Relaxed point defects in K2O (Fm-3m)

Each is one defect in a periodic cell, named by the atoms that it adds and removes. Nearby atoms may have rearranged, and its site needn't be the most stable one. Unless it was free, the lattice is the bulk crystal's, which may come from another functional.

One K vacancy (K39O20, net moment 1 μB), relaxed in r2SCAN+rVV10:
59
Lattice="-3.1614 6.3228 9.4841 6.3228 12.6455 12.6455 6.3228 0 -18.9683" pbc="T T T"
K 4.688 1.58 -11.058
K 4.706 4.72 -11.062
K 4.742 4.965 -7.903
K 7.581 7.9 -7.901
O 12.526 12.503 -6.43
O 3.173 3.173 -6.309
O 9.409 9.449 -6.318
O 6.442 6.18 -6.215
K 4.74 7.906 -5.065
K 1.598 4.757 -4.759
K 7.886 11.05 -4.759
K 4.778 4.72 -4.745
K 7.908 7.862 -4.719
K 1.607 1.615 -4.604
O 3.157 6.357 -3.237
O 6.325 9.503 -3.197
O 9.52 12.627 -3.159
K 4.716 7.938 -1.719
K 1.606 4.772 -1.61
K 4.725 11.08 -1.564
K 7.903 11.065 -1.581
K 7.903 14.207 -1.581
K 11.041 14.268 -1.576
K 1.583 1.584 -1.258
O 3.15 9.496 -0.013
O 6.287 12.627 -0.002
O 9.43 15.78 0.012
K 4.735 7.904 1.527
K 1.581 4.52 1.581
K 1.581 7.903 1.581
K 4.772 11.035 1.606
K 7.921 11.05 1.598
K 7.765 14.192 1.607
O 3.175 6.311 3.15
O 6.398 9.449 3.157
O 9.471 12.634 3.173
O -0.107 3.304 3.281
K 1.634 7.903 4.735
K 4.881 7.869 4.716
K 7.874 17.358 4.717
K 1.556 4.772 4.772
K 4.809 11.003 4.776
K 7.911 14.227 4.796
O 3.215 9.457 6.31
O 0.004 6.357 6.398
O 6.335 12.673 6.376
K 1.615 11.127 7.837
K 1.604 7.945 7.899
K 4.742 11.065 7.903
K 4.742 14.246 7.903
O 0.107 9.627 9.365
O 3.149 12.673 9.43
O 6.321 15.825 9.52
K 4.675 11.003 11.031
K 1.578 11.087 11.029
K 4.737 14.185 11.041
K 5.065 14.223 14.224
K 4.745 17.41 14.262
K 4.708 17.45 17.454
